Relaxed surfaces of PdTi11O24 (P2)

Miller indices refer to the conventional cell with roughly a = 4.5 Å, b = 5.5 Å, c = 14.8 Å, beta = 90.1°. A slab's termination, or an adsorbate's site, needn't be the most stable one. Unless it was free, the lattice is the bulk crystal's, which may come from another functional.

A (113) slab with NH3 added as an adsorbate (H3NO72Pd3Ti33), relaxed in r2SCAN+U with the first 36 atoms held:
112
Lattice="7.1409 0 0 1.5487 18.1727 0 0 0 22.8483" pbc="T T F"
O 0.89 5.409 6.168
O 3.788 11.47 6.201
O 6.689 17.535 6.177
O 2.445 9.221 6.433
O 6.681 3.195 6.45
O 5.347 15.311 6.462
O 4.176 2.043 6.573
O 7.069 8.073 6.568
O 2.83 14.163 6.593
O 1.158 11.627 7.043
Ti 5.006 3.591 7.111
Ti 1.181 3.797 7.059
O 3.151 4.5 7.129
O 5.385 5.603 7.088
Ti 7.945 9.611 7.114
Ti 4.104 9.841 7.108
Ti 3.653 15.708 7.119
Ti 6.974 15.895 7.073
O 1.813 16.628 7.137
O 4.046 17.736 7.086
O 6.054 10.439 7.161
Ti 4.263 0.403 7.348
Ti 7.142 6.453 7.349
Ti 2.939 12.521 7.39
Ti 0.755 0.232 7.704
Ti 3.626 6.281 7.703
Pd 6.559 12.318 7.656
O 1.523 1.959 7.907
O 4.415 7.985 7.906
O 7.35 14.139 8.002
O 6.137 0.871 8.244
O 1.877 6.908 8.249
O 4.756 13.003 8.255
O 0.535 4.623 8.536
O 3.401 10.673 8.51
O 6.335 16.762 8.539
O 5.124 3.382 8.959
O 0.882 9.42 8.982
O 3.778 15.523 8.963
O 6.68 7.148 9.249
O 3.794 1.104 9.254
O 2.469 13.227 9.264
O 4.104 5.973 9.469
O 7.034 12.067 9.497
O 2.767 18.106 9.465
Ti 2.166 1.71 9.812
Ti 5.639 1.674 9.825
Ti 5.066 7.754 9.814
Ti 4.307 13.832 9.822
Ti 7.978 13.831 9.822
Ti 1.403 7.757 9.855
O 5.449 9.609 10.034
O 2.556 3.553 10.052
O 8.352 15.692 10.078
O 7.343 2.431 10.26
O 3.121 8.454 10.257
O 5.997 14.569 10.296
Ti 0.566 4.269 10.43
Ti 4.242 4.333 10.496
Pd 3.644 10.336 10.499
Ti 6.377 16.401 10.457
Ti 2.885 16.473 10.537
Ti 7.283 10.361 10.607
O 5.772 0.019 10.849
O 1.531 6.039 10.818
O 4.412 12.173 10.873
O 6.101 4.865 11.066
O 1.854 11.006 11.084
O 4.764 17.008 11.088
O 4.762 2.613 11.383
O 7.7 8.649 11.418
O 3.412 14.752 11.396
O 2.24 1.303 11.696
O 5.175 7.343 11.706
O 8.039 13.439 11.726
O 6.658 11.193 12.143
O 3.773 5.098 12.154
O 2.422 17.23 12.168
O 1.219 4.001 12.381
O 4.067 10.075 12.432
O 7.009 16.151 12.402
Ti 1.987 5.736 12.533
Ti 4.9 11.897 12.604
Ti 7.776 17.912 12.587
Ti 5.62 5.561 13
Ti 1.429 11.671 13.022
Ti 4.329 17.681 13.02
Ti 1.568 2.131 13.144
Ti 4.54 8.244 13.129
O 5.418 13.614 13.136
O 6.764 1.491 13.161
Ti 4.866 2.387 13.218
O 2.555 7.489 13.209
Ti 7.372 14.293 13.161
Ti 3.512 14.522 13.229
O 4.52 0.379 13.304
O 7.412 6.34 13.261
O 3.189 12.511 13.342
Pd 0.724 8.316 13.419
O 3.195 2.784 13.819
O 5.71 3.935 13.793
O 6.029 8.994 13.812
O 1.446 10.085 13.828
O 1.857 14.935 13.836
O 4.388 16.053 13.801
O 1.886 0.582 14.144
O 4.827 6.662 14.168
O 7.661 12.749 14.162
N 0.784 7.995 15.403
H 1.58 7.412 15.643
H 7.043 7.549 15.643
H 0.856 8.92 15.817

A (113) slab with NH3 added as an adsorbate (H3NO72Pd3Ti33), relaxed in r2SCAN+U with the first 36 atoms held:
112
Lattice="7.1409 0 0 1.5487 18.1727 0 0 0 22.8483" pbc="T T F"
O 1.884 0.505 6.168
O 4.713 6.583 6.174
O 7.672 12.685 6.17
O 6.033 8.912 6.438
O 3.215 2.739 6.454
O 1.886 14.895 6.457
O 5.711 3.905 6.585
O 1.433 10.029 6.574
O 4.408 16.01 6.584
Ti 1.574 2.092 7.046
Pd 7.818 8.317 7.039
O 4.508 0.335 7.091
O 6.746 1.438 7.115
Ti 4.884 2.338 7.119
O 7.368 6.344 7.129
Ti 4.478 8.215 7.069
O 3.183 12.459 7.06
Ti 7.388 14.274 7.059
Ti 3.535 14.472 7.133
O 2.499 7.495 7.184
O 5.412 13.555 7.167
Ti 5.594 5.531 7.361
Ti 1.421 11.625 7.374
Ti 4.326 17.632 7.368
Ti 2.007 5.655 7.729
Ti 4.935 11.822 7.709
Ti 7.815 17.823 7.717
O 1.228 3.986 7.894
O 4.094 10.033 7.918
O 7.037 16.124 7.888
O 3.757 5.066 8.232
O 6.668 11.153 8.244
O 2.43 17.205 8.23
O 2.221 1.315 8.541
O 5.107 7.358 8.53
O 8.022 13.453 8.538
O 4.77 2.563 8.96
O 7.642 8.582 8.953
O 3.421 14.697 8.96
O 6.093 4.834 9.262
O 1.838 10.963 9.28
O 4.767 16.966 9.253
O 1.546 5.98 9.478
O 4.437 12.125 9.459
O 7.343 18.133 9.468
Ti 0.571 4.213 9.813
Pd 3.641 10.302 9.815
Ti 7.256 10.335 9.801
Ti 6.392 16.344 9.821
Ti 2.902 16.385 9.825
Ti 4.244 4.312 9.877
O 5.997 14.516 10.036
O 7.341 2.379 10.05
O 3.107 8.419 10.086
O 2.549 3.506 10.264
O 5.441 9.571 10.301
O 8.348 15.637 10.258
Ti 2.179 1.671 10.446
Ti 5.641 1.6 10.5
Ti 1.462 7.623 10.512
Ti 5.064 7.674 10.47
Ti 4.325 13.748 10.547
Ti 7.983 13.778 10.478
O 2.782 18.055 10.838
O 4.132 5.945 10.862
O 7.036 12.023 10.874
O 3.79 1.063 11.073
O 6.693 7.109 11.079
O 2.468 13.203 11.083
O 0.885 9.351 11.342
O 5.132 3.327 11.376
O 3.788 15.474 11.385
O 0.51 4.626 11.698
O 3.359 10.707 11.737
O 6.306 16.767 11.695
O 6.131 0.85 12.144
O 4.772 12.972 12.141
O 1.894 6.875 12.156
O 7.359 14.106 12.342
O 1.545 1.931 12.379
O 4.45 7.999 12.409
Ti 0.761 0.149 12.573
Pd 6.57 12.286 12.717
Ti 3.674 6.208 12.753
Ti 4.228 0.37 13.009
Ti 7.155 6.402 12.988
Ti 2.923 12.491 13.005
Ti 1.188 3.751 13.119
O 3.142 4.418 13.139
Ti 4.109 9.833 13.094
Ti 6.971 15.918 13.146
O 1.784 16.583 13.145
Ti 5.034 3.527 13.209
Ti 7.927 9.582 13.182
O 6.059 10.406 13.153
Ti 3.672 15.68 13.226
O 5.408 5.537 13.282
O 1.156 11.593 13.329
O 4.025 17.699 13.296
O 4.177 2.002 13.793
O 6.709 3.132 13.812
O 7.116 8.029 13.794
O 2.835 14.137 13.78
O 5.354 15.281 13.815
O 2.454 9.255 13.855
O 0.873 5.322 14.144
O 3.808 11.427 14.118
O 6.667 17.485 14.138
N 3.176 6.786 14.793
H 2.831 7.753 14.753
H 2.397 6.184 15.059
H 3.927 6.707 15.468

A (113) slab with NH3 added as an adsorbate (H3NO72Pd3Ti33), relaxed in r2SCAN+U with the first 36 atoms held:
112
Lattice="7.1409 0 0 1.5487 18.1727 0 0 0 22.8483" pbc="T T F"
O 0.89 5.409 6.168
O 3.788 11.47 6.201
O 6.689 17.535 6.177
O 2.445 9.221 6.433
O 6.681 3.195 6.45
O 5.347 15.311 6.462
O 4.176 2.043 6.573
O 7.069 8.073 6.568
O 2.83 14.163 6.593
O 1.158 11.627 7.043
Ti 5.006 3.591 7.111
Ti 1.181 3.797 7.059
O 3.151 4.5 7.129
O 5.385 5.603 7.088
Ti 7.945 9.611 7.114
Ti 4.104 9.841 7.108
Ti 3.653 15.708 7.119
Ti 6.974 15.895 7.073
O 1.813 16.628 7.137
O 4.046 17.736 7.086
O 6.054 10.439 7.161
Ti 4.263 0.403 7.348
Ti 7.142 6.453 7.349
Ti 2.939 12.521 7.39
Ti 0.755 0.232 7.704
Ti 3.626 6.281 7.703
Pd 6.559 12.318 7.656
O 1.523 1.959 7.907
O 4.415 7.985 7.906
O 7.35 14.139 8.002
O 6.137 0.871 8.244
O 1.877 6.908 8.249
O 4.756 13.003 8.255
O 0.535 4.623 8.536
O 3.401 10.673 8.51
O 6.335 16.762 8.539
O 5.12 3.372 8.953
O 0.875 9.41 8.992
O 3.776 15.526 8.964
O 3.791 1.097 9.258
O 6.684 7.148 9.251
O 2.467 13.23 9.259
O 4.102 5.981 9.464
O 7.032 12.076 9.495
O 2.766 18.108 9.467
Ti 2.167 1.715 9.804
Ti 1.424 7.733 9.842
Ti 5.072 7.749 9.821
Ti 4.333 13.857 9.822
Ti 7.992 13.863 9.811
Ti 5.647 1.612 9.862
O 2.548 3.553 10.045
O 5.455 9.615 10.021
O 8.358 15.703 10.079
O 3.116 8.458 10.25
O 7.34 2.428 10.263
O 6.003 14.582 10.293
Ti 0.558 4.26 10.432
Ti 4.248 4.316 10.471
Pd 3.651 10.335 10.492
Ti 6.403 16.451 10.485
Ti 7.27 10.424 10.565
Ti 2.887 16.496 10.551
O 1.525 6.041 10.819
O 5.762 0.009 10.886
O 4.418 12.172 10.869
O 6.095 4.87 11.057
O 1.852 10.977 11.076
O 4.756 17.014 11.098
O 4.755 2.614 11.373
O 7.645 8.626 11.419
O 3.41 14.751 11.398
O 2.231 1.307 11.697
O 5.162 7.357 11.706
O 8.039 13.413 11.704
O 3.76 5.091 12.128
O 6.657 11.177 12.137
O 2.414 17.236 12.174
O 1.207 4.004 12.375
O 4.088 10.071 12.425
O 6.996 16.121 12.407
Ti 1.993 5.751 12.54
Ti 4.888 11.876 12.597
Ti 7.768 17.904 12.77
Ti 5.611 5.568 12.988
Ti 1.425 11.658 13.021
Ti 4.301 17.698 13.01
O 6.751 1.525 13.15
Ti 1.563 2.171 13.122
O 2.538 7.519 13.135
O 5.413 13.615 13.13
Ti 7.348 14.266 13.115
Ti 4.856 2.413 13.203
O 7.394 6.362 13.245
Ti 4.528 8.228 13.156
Ti 3.529 14.51 13.217
O 4.488 0.403 13.298
Pd 7.85 8.331 13.33
O 3.191 12.497 13.329
O 3.181 2.808 13.807
O 5.704 3.943 13.782
O 6.052 8.931 13.845
O 1.438 10.056 13.802
O 1.862 14.871 13.836
O 4.352 16.072 13.816
O 4.75 6.635 14.134
O 7.646 12.732 14.141
O 1.885 0.611 14.155
H 1.486 16.386 14.798
N 8.25 17.339 14.822
H 1.866 17.96 15.104
H 7.489 17.397 15.488

A (113) slab with NH3 added as an adsorbate (H3NO72Pd3Ti33), relaxed in r2SCAN+U with the first 36 atoms held:
112
Lattice="7.1409 0 0 1.5487 18.1727 0 0 0 22.8483" pbc="T T F"
O 0.89 5.409 6.168
O 3.788 11.47 6.201
O 6.689 17.535 6.177
O 2.445 9.221 6.433
O 6.681 3.195 6.45
O 5.347 15.311 6.462
O 4.176 2.043 6.573
O 7.069 8.073 6.568
O 2.83 14.163 6.593
O 1.158 11.627 7.043
Ti 5.006 3.591 7.111
Ti 1.181 3.797 7.059
O 3.151 4.5 7.129
O 5.385 5.603 7.088
Ti 7.945 9.611 7.114
Ti 4.104 9.841 7.108
Ti 3.653 15.708 7.119
Ti 6.974 15.895 7.073
O 1.813 16.628 7.137
O 4.046 17.736 7.086
O 6.054 10.439 7.161
Ti 4.263 0.403 7.348
Ti 7.142 6.453 7.349
Ti 2.939 12.521 7.39
Ti 0.755 0.232 7.704
Ti 3.626 6.281 7.703
Pd 6.559 12.318 7.656
O 1.523 1.959 7.907
O 4.415 7.985 7.906
O 7.35 14.139 8.002
O 6.137 0.871 8.244
O 1.877 6.908 8.249
O 4.756 13.003 8.255
O 0.535 4.623 8.536
O 3.401 10.673 8.51
O 6.335 16.762 8.539
O 5.12 3.385 8.957
O 0.872 9.401 8.992
O 3.78 15.523 8.961
O 3.791 1.107 9.25
O 6.684 7.143 9.256
O 2.468 13.228 9.262
O 4.1 5.981 9.467
O 7.03 12.079 9.494
O 2.767 18.106 9.463
Ti 2.17 1.722 9.796
Ti 5.662 1.699 9.822
Ti 5.074 7.755 9.812
Ti 4.311 13.834 9.825
Ti 7.988 13.858 9.823
Ti 1.436 7.674 9.88
O 5.451 9.615 10.018
O 2.556 3.559 10.053
O 8.354 15.7 10.071
O 7.344 2.444 10.259
O 3.115 8.455 10.257
O 6 14.573 10.292
Ti 6.375 16.412 10.447
Ti 0.589 4.314 10.465
Ti 4.229 4.344 10.508
Pd 3.647 10.334 10.492
Ti 7.283 10.412 10.541
Ti 2.898 16.483 10.535
O 5.77 0.02 10.846
O 1.517 6.035 10.863
O 4.415 12.171 10.867
O 6.09 4.871 11.072
O 1.853 10.988 11.071
O 4.762 17.006 11.086
O 4.757 2.612 11.384
O 7.635 8.634 11.41
O 3.412 14.751 11.392
O 2.238 1.289 11.684
O 5.158 7.358 11.705
O 8.039 13.438 11.719
O 3.753 5.1 12.148
O 6.661 11.189 12.122
O 2.42 17.224 12.165
O 1.204 3.979 12.392
O 4.085 10.079 12.422
O 7.008 16.148 12.394
Ti 4.91 11.895 12.599
Ti 7.77 17.899 12.579
Ti 1.984 5.729 12.718
Ti 5.604 5.572 12.985
Ti 1.424 11.681 13.006
Ti 4.328 17.676 13.025
Ti 1.545 2.114 13.11
O 2.531 7.564 13.115
Ti 4.52 8.251 13.13
O 5.42 13.614 13.129
O 6.758 1.494 13.152
Ti 4.876 2.376 13.208
O 7.361 6.391 13.237
Ti 7.37 14.294 13.156
Ti 3.511 14.518 13.226
O 4.524 0.368 13.302
Pd 7.837 8.365 13.318
O 3.187 12.51 13.324
O 3.197 2.729 13.828
O 5.677 3.949 13.795
O 6.04 8.956 13.838
O 1.43 10.077 13.795
O 1.854 14.935 13.827
O 4.389 16.045 13.801
O 1.869 0.569 14.135
O 4.756 6.657 14.145
O 7.662 12.749 14.149
H 2.8 4.257 14.8
N 2.432 5.214 14.8
H 3.189 5.837 15.081
H 1.658 5.289 15.449

A (113) slab with NH3 added as an adsorbate (H3NO72Pd3Ti33), relaxed in r2SCAN+U with the first 36 atoms held:
112
Lattice="7.1409 0 0 1.5487 18.1727 0 0 0 22.8483" pbc="T T F"
O 1.884 0.505 6.168
O 4.713 6.583 6.174
O 7.672 12.685 6.17
O 6.033 8.912 6.438
O 3.215 2.739 6.454
O 1.886 14.895 6.457
O 5.711 3.905 6.585
O 1.433 10.029 6.574
O 4.408 16.01 6.584
Ti 1.574 2.092 7.046
Pd 7.818 8.317 7.039
O 4.508 0.335 7.091
O 6.746 1.438 7.115
Ti 4.884 2.338 7.119
O 7.368 6.344 7.129
Ti 4.478 8.215 7.069
O 3.183 12.459 7.06
Ti 7.388 14.274 7.059
Ti 3.535 14.472 7.133
O 2.499 7.495 7.184
O 5.412 13.555 7.167
Ti 5.594 5.531 7.361
Ti 1.421 11.625 7.374
Ti 4.326 17.632 7.368
Ti 2.007 5.655 7.729
Ti 4.935 11.822 7.709
Ti 7.815 17.823 7.717
O 1.228 3.986 7.894
O 4.094 10.033 7.918
O 7.037 16.124 7.888
O 3.757 5.066 8.232
O 6.668 11.153 8.244
O 2.43 17.205 8.23
O 2.221 1.315 8.541
O 5.107 7.358 8.53
O 8.022 13.453 8.538
O 4.768 2.552 8.964
O 7.649 8.585 8.953
O 3.42 14.698 8.967
O 6.094 4.827 9.26
O 1.861 10.968 9.266
O 4.769 16.962 9.254
O 1.544 5.983 9.478
O 4.434 12.13 9.465
O 7.345 18.136 9.468
Ti 0.58 4.225 9.83
Ti 4.263 4.257 9.841
Pd 3.645 10.308 9.821
Ti 7.271 10.437 9.847
Ti 6.384 16.328 9.803
Ti 2.862 16.356 9.822
O 0.204 2.377 10.063
O 3.113 8.422 10.088
O 5.977 14.511 10.058
O 2.551 3.504 10.258
O 5.45 9.587 10.312
O 8.337 15.631 10.26
Ti 2.19 1.668 10.431
Ti 5.085 7.733 10.431
Ti 5.659 1.59 10.527
Ti 1.428 7.668 10.476
Ti 7.921 13.707 10.492
Ti 4.301 13.716 10.58
O 4.124 5.938 10.828
O 7.045 12.02 10.839
O 2.792 18.063 10.842
O 3.794 1.064 11.085
O 6.674 7.112 11.072
O 2.446 13.201 11.099
O 0.868 9.366 11.346
O 5.129 3.327 11.383
O 3.767 15.475 11.411
O 0.511 4.632 11.698
O 6.301 16.769 11.702
O 3.361 10.707 11.758
O 1.879 6.884 12.136
O 6.137 0.837 12.162
O 4.747 12.979 12.181
O 1.552 1.935 12.393
O 4.429 7.981 12.407
O 7.34 14.146 12.386
Ti 0.804 0.221 12.563
Ti 3.651 6.214 12.566
Pd 6.542 12.326 12.831
Ti 4.221 0.374 13.022
Ti 7.117 6.43 12.986
Ti 2.879 12.458 13.015
O 3.132 4.459 13.149
Ti 4.074 9.803 13.134
Ti 7.062 15.96 13.101
O 1.792 16.572 13.146
Ti 5.024 3.564 13.224
Ti 1.186 3.822 13.164
Ti 7.905 9.59 13.201
O 6.024 10.419 13.223
Ti 3.593 15.686 13.218
O 5.375 5.566 13.276
O 4.021 17.686 13.31
O 1.144 11.595 13.381
O 4.175 2.007 13.786
O 6.695 3.16 13.813
O 7.059 8.047 13.772
O 2.429 9.2 13.829
O 2.845 14.137 13.806
O 5.353 15.255 13.92
O 0.871 5.363 14.135
O 6.659 17.463 14.14
O 3.728 11.402 14.154
H 5.559 14.284 14.308
N 6.083 12.91 14.663
H 5.364 12.248 14.961
H 6.914 12.756 15.231

A (113) slab with NH3 added as an adsorbate (H3NO72Pd3Ti33), relaxed in r2SCAN+U with the first 36 atoms held:
112
Lattice="7.1409 0 0 1.5487 18.1727 0 0 0 22.8483" pbc="T T F"
O 1.884 0.505 6.168
O 4.713 6.583 6.174
O 7.672 12.685 6.17
O 6.033 8.912 6.438
O 3.215 2.739 6.454
O 1.886 14.895 6.457
O 5.711 3.905 6.585
O 1.433 10.029 6.574
O 4.408 16.01 6.584
Ti 1.574 2.092 7.046
Pd 7.818 8.317 7.039
O 4.508 0.335 7.091
O 6.746 1.438 7.115
Ti 4.884 2.338 7.119
O 7.368 6.344 7.129
Ti 4.478 8.215 7.069
O 3.183 12.459 7.06
Ti 7.388 14.274 7.059
Ti 3.535 14.472 7.133
O 2.499 7.495 7.184
O 5.412 13.555 7.167
Ti 5.594 5.531 7.361
Ti 1.421 11.625 7.374
Ti 4.326 17.632 7.368
Ti 2.007 5.655 7.729
Ti 4.935 11.822 7.709
Ti 7.815 17.823 7.717
O 1.228 3.986 7.894
O 4.094 10.033 7.918
O 7.037 16.124 7.888
O 3.757 5.066 8.232
O 6.668 11.153 8.244
O 2.43 17.205 8.23
O 2.221 1.315 8.541
O 5.107 7.358 8.53
O 8.022 13.453 8.538
O 4.766 2.556 8.962
O 7.645 8.589 8.953
O 3.422 14.693 8.967
O 6.093 4.829 9.258
O 1.856 10.971 9.272
O 4.768 16.961 9.252
O 1.544 5.982 9.477
O 4.437 12.13 9.464
O 7.344 18.136 9.468
Ti 0.574 4.221 9.823
Ti 4.255 4.251 9.839
Pd 3.645 10.307 9.819
Ti 7.271 10.426 9.839
Ti 6.388 16.336 9.809
Ti 2.877 16.363 9.826
O 7.339 2.379 10.055
O 3.112 8.421 10.083
O 5.988 14.51 10.053
O 2.547 3.504 10.258
O 5.45 9.586 10.307
O 8.342 15.626 10.26
Ti 2.174 1.665 10.447
Ti 5.089 7.728 10.43
Ti 5.655 1.59 10.527
Ti 1.434 7.66 10.473
Ti 7.945 13.731 10.494
Ti 4.315 13.733 10.569
O 4.125 5.939 10.826
O 2.783 18.054 10.843
O 7.045 12.016 10.874
O 3.789 1.072 11.08
O 6.677 7.111 11.068
O 2.457 13.198 11.103
O 0.873 9.361 11.337
O 5.128 3.332 11.38
O 3.783 15.474 11.398
O 0.509 4.631 11.695
O 6.304 16.784 11.688
O 3.361 10.701 11.754
O 1.881 6.887 12.136
O 6.131 0.853 12.158
O 4.759 12.973 12.171
O 1.542 1.932 12.385
O 4.432 7.983 12.403
O 7.352 14.134 12.375
Ti 0.783 0.173 12.575
Ti 3.653 6.21 12.564
Pd 6.555 12.313 12.796
Ti 4.219 0.399 13.022
Ti 7.128 6.416 12.989
Ti 2.888 12.477 13.012
Ti 1.187 3.798 13.147
O 3.131 4.464 13.139
Ti 4.07 9.796 13.124
Ti 7.004 15.962 13.118
Ti 5.027 3.57 13.221
Ti 7.913 9.572 13.188
O 6.038 10.406 13.196
Ti 3.672 15.685 13.23
O 1.787 16.581 13.157
O 5.377 5.569 13.278
O 4.023 17.702 13.305
O 1.152 11.587 13.372
O 4.166 2.03 13.793
O 6.697 3.161 13.814
O 7.067 8.043 13.773
O 2.437 9.199 13.834
O 2.857 14.121 13.809
O 5.358 15.314 13.855
O 0.876 5.354 14.13
O 6.667 17.507 14.138
O 3.753 11.406 14.159
N 6.056 12.766 14.69
H 5.76 13.757 14.657
H 5.245 12.162 14.88
H 6.837 12.601 15.314
